Relaxed structures from a DFT study of HF adsorbed on Si-terminated tetragonal WSi2(112)

They can include metastable forms and reference structures, such as a clean host or a free molecule. Learned potentials proposed many of the starting structures, and made any amorphous part.

A slab (FHSi60W24), relaxed in rev-vdW-DF2 with the first 48 atoms held:
86
Lattice="12.8777 0 0 -3.2607 9.6582 0 0 0 27.5" pbc="T T F"
Si 3.079 3.092 6
Si 9.518 3.092 6
Si -0.154 6.311 6
Si 6.285 6.311 6
Si 3.051 9.531 6
Si 9.49 9.531 6
Si 5.51 2.3 6.67
Si 11.949 2.3 6.67
Si 2.276 5.519 6.67
Si 8.715 5.519 6.67
Si -0.957 8.739 6.67
Si 5.482 8.739 6.67
W 1.479 1.485 7.322
W 7.918 1.485 7.322
W 4.685 4.705 7.322
W 11.124 4.705 7.322
W 1.451 7.924 7.322
W 7.89 7.924 7.322
Si 3.887 0.671 7.973
Si 10.326 0.671 7.973
Si 0.654 3.89 7.973
Si 7.093 3.89 7.973
Si 3.86 7.109 7.973
Si 10.299 7.109 7.973
Si 3.085 3.098 8.643
Si 9.524 3.098 8.643
Si -0.148 6.317 8.643
Si 6.29 6.317 8.643
Si 3.057 9.537 8.643
Si 9.496 9.537 8.643
W 5.493 2.283 9.294
W 11.932 2.283 9.294
W 2.26 5.503 9.294
W 8.699 5.503 9.294
W -0.973 8.722 9.294
W 5.465 8.722 9.294
Si 1.462 1.468 9.946
Si 7.901 1.468 9.946
Si 4.668 4.688 9.946
Si 11.107 4.688 9.946
Si 1.435 7.907 9.946
Si 7.874 7.907 9.946
Si 3.893 0.676 10.616
Si 10.332 0.676 10.616
Si 0.66 3.896 10.616
Si 7.099 3.896 10.616
Si 3.866 7.115 10.616
Si 10.304 7.115 10.616
W 3.075 3.091 11.268
W 9.516 3.091 11.271
W -0.156 6.309 11.271
W 6.282 6.31 11.271
W 3.049 9.529 11.27
W 9.487 9.529 11.269
Si 5.508 2.296 11.88
Si 11.95 2.293 11.881
Si 2.274 5.515 11.88
Si 8.714 5.515 11.881
Si -0.957 8.734 11.881
Si 5.48 8.735 11.88
Si 1.449 1.471 12.768
Si 7.887 1.47 12.765
Si 4.655 4.691 12.765
Si 11.094 4.692 12.762
Si 1.421 7.91 12.77
Si 7.861 7.91 12.766
W 3.921 0.701 13.175
W 10.359 0.702 13.178
W 0.688 3.918 13.18
W 7.125 3.921 13.178
W 3.893 7.14 13.176
W 10.332 7.139 13.176
Si 3.05 3.099 13.883
Si 9.476 3.103 13.884
Si -0.187 6.321 13.889
Si 6.249 6.319 13.886
Si 3.018 9.539 13.886
Si 9.454 9.54 13.885
Si 5.445 2.471 14.387
Si 11.849 2.499 14.383
Si 2.22 5.688 14.385
Si 8.647 5.702 14.388
Si -1.028 8.925 14.387
Si 5.422 8.908 14.386
H 0.921 2.837 16.035
F 1.531 2.647 16.737

A slab (FHSi60W24), relaxed in rev-vdW-DF2 with the first 48 atoms held:
86
Lattice="12.8777 0 0 -3.2607 9.6582 0 0 0 27.5" pbc="T T F"
Si 3.079 3.092 6
Si 9.518 3.092 6
Si -0.154 6.311 6
Si 6.285 6.311 6
Si 3.051 9.531 6
Si 9.49 9.531 6
Si 5.51 2.3 6.67
Si 11.949 2.3 6.67
Si 2.276 5.519 6.67
Si 8.715 5.519 6.67
Si -0.957 8.739 6.67
Si 5.482 8.739 6.67
W 1.479 1.485 7.322
W 7.918 1.485 7.322
W 4.685 4.705 7.322
W 11.124 4.705 7.322
W 1.451 7.924 7.322
W 7.89 7.924 7.322
Si 3.887 0.671 7.973
Si 10.326 0.671 7.973
Si 0.654 3.89 7.973
Si 7.093 3.89 7.973
Si 3.86 7.109 7.973
Si 10.299 7.109 7.973
Si 3.085 3.098 8.643
Si 9.524 3.098 8.643
Si -0.148 6.317 8.643
Si 6.29 6.317 8.643
Si 3.057 9.537 8.643
Si 9.496 9.537 8.643
W 5.493 2.283 9.294
W 11.932 2.283 9.294
W 2.26 5.503 9.294
W 8.699 5.503 9.294
W -0.973 8.722 9.294
W 5.465 8.722 9.294
Si 1.462 1.468 9.946
Si 7.901 1.468 9.946
Si 4.668 4.688 9.946
Si 11.107 4.688 9.946
Si 1.435 7.907 9.946
Si 7.874 7.907 9.946
Si 3.893 0.676 10.616
Si 10.332 0.676 10.616
Si 0.66 3.896 10.616
Si 7.099 3.896 10.616
Si 3.866 7.115 10.616
Si 10.304 7.115 10.616
W 3.076 3.089 11.271
W 9.516 3.088 11.269
W -0.157 6.309 11.272
W 6.283 6.309 11.271
W 3.049 9.527 11.27
W 9.487 9.528 11.273
Si 5.504 2.3 11.88
Si 11.942 2.299 11.88
Si 2.271 5.519 11.88
Si 8.71 5.518 11.88
Si -0.962 8.738 11.881
Si 5.474 8.741 11.879
Si 1.467 1.455 12.761
Si 7.905 1.452 12.759
Si 4.67 4.671 12.761
Si 11.112 4.673 12.758
Si 1.438 7.893 12.762
Si 7.879 7.892 12.755
W 3.918 0.704 13.177
W 10.355 0.705 13.181
W 0.685 3.924 13.177
W 7.125 3.923 13.176
W 3.892 7.143 13.179
W 10.328 7.142 13.179
Si 3.089 3.046 13.889
Si 9.527 3.047 13.885
Si -0.146 6.268 13.889
Si 6.297 6.255 13.886
Si 3.062 9.482 13.887
Si 9.499 9.486 13.891
Si -0.714 2.207 14.382
Si 5.737 2.196 14.382
Si 2.487 5.426 14.381
Si 8.942 5.412 14.384
Si -0.748 8.649 14.383
Si 5.724 8.606 14.375
H 9.24 0.934 16.008
F 9 1.531 16.707

A slab (FHSi60W24), relaxed in rev-vdW-DF2 with the first 48 atoms held:
86
Lattice="12.8777 0 0 -3.2607 9.6582 0 0 0 27.5" pbc="T T F"
Si 3.079 3.092 6
Si 9.518 3.092 6
Si -0.154 6.311 6
Si 6.285 6.311 6
Si 3.051 9.531 6
Si 9.49 9.531 6
Si 5.51 2.3 6.67
Si 11.949 2.3 6.67
Si 2.276 5.519 6.67
Si 8.715 5.519 6.67
Si -0.957 8.739 6.67
Si 5.482 8.739 6.67
W 1.479 1.485 7.322
W 7.918 1.485 7.322
W 4.685 4.705 7.322
W 11.124 4.705 7.322
W 1.451 7.924 7.322
W 7.89 7.924 7.322
Si 3.887 0.671 7.973
Si 10.326 0.671 7.973
Si 0.654 3.89 7.973
Si 7.093 3.89 7.973
Si 3.86 7.109 7.973
Si 10.299 7.109 7.973
Si 3.085 3.098 8.643
Si 9.524 3.098 8.643
Si -0.148 6.317 8.643
Si 6.29 6.317 8.643
Si 3.057 9.537 8.643
Si 9.496 9.537 8.643
W 5.493 2.283 9.294
W 11.932 2.283 9.294
W 2.26 5.503 9.294
W 8.699 5.503 9.294
W -0.973 8.722 9.294
W 5.465 8.722 9.294
Si 1.462 1.468 9.946
Si 7.901 1.468 9.946
Si 4.668 4.688 9.946
Si 11.107 4.688 9.946
Si 1.435 7.907 9.946
Si 7.874 7.907 9.946
Si 3.893 0.676 10.616
Si 10.332 0.676 10.616
Si 0.66 3.896 10.616
Si 7.099 3.896 10.616
Si 3.866 7.115 10.616
Si 10.304 7.115 10.616
W 3.077 3.088 11.272
W 9.515 3.089 11.272
W -0.157 6.309 11.271
W 6.282 6.308 11.272
W 3.049 9.528 11.275
W 9.488 9.527 11.27
Si 5.502 2.301 11.875
Si 11.944 2.299 11.88
Si 2.271 5.518 11.88
Si 8.71 5.519 11.879
Si -0.964 8.739 11.878
Si 5.477 8.737 11.88
Si 1.465 1.452 12.761
Si 7.909 1.454 12.755
Si 4.673 4.673 12.761
Si 11.111 4.673 12.761
Si 1.438 7.891 12.756
Si 7.878 7.893 12.762
W 3.917 0.703 13.178
W 10.357 0.705 13.178
W 0.685 3.923 13.178
W 7.125 3.925 13.178
W 3.89 7.143 13.179
W 10.33 7.144 13.179
Si 3.089 3.044 13.89
Si 9.527 3.047 13.89
Si -0.141 6.262 13.887
Si 6.293 6.267 13.89
Si 3.058 9.48 13.894
Si 9.5 9.488 13.887
Si -0.717 2.207 14.384
Si 5.744 2.194 14.367
Si 2.502 5.414 14.383
Si 8.929 5.426 14.38
Si -0.733 8.624 14.375
Si 5.695 8.646 14.382
H 3.572 0.586 16.113
F 3.861 1.015 16.911

A slab (FHSi60W24), relaxed in rev-vdW-DF2 with the first 48 atoms held:
86
Lattice="12.8777 0 0 -3.2607 9.6582 0 0 0 27.5" pbc="T T F"
Si 3.079 3.092 6
Si 9.518 3.092 6
Si -0.154 6.311 6
Si 6.285 6.311 6
Si 3.051 9.531 6
Si 9.49 9.531 6
Si 5.51 2.3 6.67
Si 11.949 2.3 6.67
Si 2.276 5.519 6.67
Si 8.715 5.519 6.67
Si -0.957 8.739 6.67
Si 5.482 8.739 6.67
W 1.479 1.485 7.322
W 7.918 1.485 7.322
W 4.685 4.705 7.322
W 11.124 4.705 7.322
W 1.451 7.924 7.322
W 7.89 7.924 7.322
Si 3.887 0.671 7.973
Si 10.326 0.671 7.973
Si 0.654 3.89 7.973
Si 7.093 3.89 7.973
Si 3.86 7.109 7.973
Si 10.299 7.109 7.973
Si 3.085 3.098 8.643
Si 9.524 3.098 8.643
Si -0.148 6.317 8.643
Si 6.29 6.317 8.643
Si 3.057 9.537 8.643
Si 9.496 9.537 8.643
W 5.493 2.283 9.294
W 11.932 2.283 9.294
W 2.26 5.503 9.294
W 8.699 5.503 9.294
W -0.973 8.722 9.294
W 5.465 8.722 9.294
Si 1.462 1.468 9.946
Si 7.901 1.468 9.946
Si 4.668 4.688 9.946
Si 11.107 4.688 9.946
Si 1.435 7.907 9.946
Si 7.874 7.907 9.946
Si 3.893 0.676 10.616
Si 10.332 0.676 10.616
Si 0.66 3.896 10.616
Si 7.099 3.896 10.616
Si 3.866 7.115 10.616
Si 10.304 7.115 10.616
W 3.076 3.09 11.273
W 9.516 3.089 11.27
W -0.156 6.307 11.27
W 6.282 6.309 11.271
W 3.049 9.528 11.272
W 9.488 9.529 11.271
Si 5.505 2.299 11.88
Si 11.941 2.302 11.879
Si 2.27 5.518 11.88
Si 8.71 5.519 11.88
Si -0.962 8.737 11.88
Si 5.477 8.738 11.88
Si 1.468 1.453 12.755
Si 7.905 1.454 12.763
Si 4.672 4.674 12.761
Si 11.111 4.672 12.759
Si 1.44 7.893 12.758
Si 7.876 7.891 12.761
W 3.917 0.704 13.178
W 10.357 0.704 13.179
W 0.683 3.925 13.182
W 7.124 3.924 13.177
W 3.891 7.144 13.177
W 10.33 7.143 13.176
Si 3.088 3.047 13.891
Si 9.528 3.044 13.887
Si -0.145 6.267 13.885
Si 6.295 6.266 13.889
Si 3.06 9.487 13.889
Si 9.503 9.476 13.886
Si -0.692 2.171 14.375
Si 5.719 2.21 14.383
Si 2.492 5.427 14.381
Si 8.94 5.418 14.382
Si -0.731 8.632 14.384
Si 5.692 8.646 14.381
H -0.376 4.144 16.015
F -0.575 4.726 16.739

A slab (FHSi60W24), relaxed in rev-vdW-DF2 with the first 48 atoms held:
86
Lattice="12.8777 0 0 -3.2607 9.6582 0 0 0 27.5" pbc="T T F"
Si 3.079 3.092 6
Si 9.518 3.092 6
Si -0.154 6.311 6
Si 6.285 6.311 6
Si 3.051 9.531 6
Si 9.49 9.531 6
Si 5.51 2.3 6.67
Si 11.949 2.3 6.67
Si 2.276 5.519 6.67
Si 8.715 5.519 6.67
Si -0.957 8.739 6.67
Si 5.482 8.739 6.67
W 1.479 1.485 7.322
W 7.918 1.485 7.322
W 4.685 4.705 7.322
W 11.124 4.705 7.322
W 1.451 7.924 7.322
W 7.89 7.924 7.322
Si 3.887 0.671 7.973
Si 10.326 0.671 7.973
Si 0.654 3.89 7.973
Si 7.093 3.89 7.973
Si 3.86 7.109 7.973
Si 10.299 7.109 7.973
Si 3.085 3.098 8.643
Si 9.524 3.098 8.643
Si -0.148 6.317 8.643
Si 6.29 6.317 8.643
Si 3.057 9.537 8.643
Si 9.496 9.537 8.643
W 5.493 2.283 9.294
W 11.932 2.283 9.294
W 2.26 5.503 9.294
W 8.699 5.503 9.294
W -0.973 8.722 9.294
W 5.465 8.722 9.294
Si 1.462 1.468 9.946
Si 7.901 1.468 9.946
Si 4.668 4.688 9.946
Si 11.107 4.688 9.946
Si 1.435 7.907 9.946
Si 7.874 7.907 9.946
Si 3.893 0.676 10.616
Si 10.332 0.676 10.616
Si 0.66 3.896 10.616
Si 7.099 3.896 10.616
Si 3.866 7.115 10.616
Si 10.304 7.115 10.616
W 3.076 3.089 11.272
W 9.516 3.088 11.272
W -0.156 6.308 11.272
W 6.282 6.309 11.271
W 3.049 9.528 11.27
W 9.488 9.528 11.275
Si 5.505 2.299 11.88
Si 11.94 2.301 11.875
Si 2.271 5.519 11.879
Si 8.71 5.518 11.88
Si -0.961 8.737 11.88
Si 5.475 8.739 11.878
Si 1.47 1.454 12.753
Si 7.904 1.452 12.761
Si 4.672 4.673 12.761
Si 11.111 4.673 12.761
Si 1.439 7.893 12.762
Si 7.877 7.891 12.756
W 3.918 0.705 13.178
W 10.356 0.703 13.179
W 0.686 3.926 13.178
W 7.124 3.923 13.177
W 3.891 7.144 13.179
W 10.33 7.143 13.179
Si 3.088 3.047 13.89
Si 9.528 3.043 13.89
Si -0.145 6.267 13.89
Si 6.298 6.262 13.887
Si 3.061 9.488 13.887
Si 9.497 9.479 13.894
Si -0.691 2.191 14.367
Si 5.721 2.208 14.384
Si 2.491 5.426 14.38
Si 8.941 5.414 14.383
Si -0.743 8.645 14.382
Si 5.705 8.625 14.374
H 10.078 0.533 16.118
F 10.405 0.926 16.919
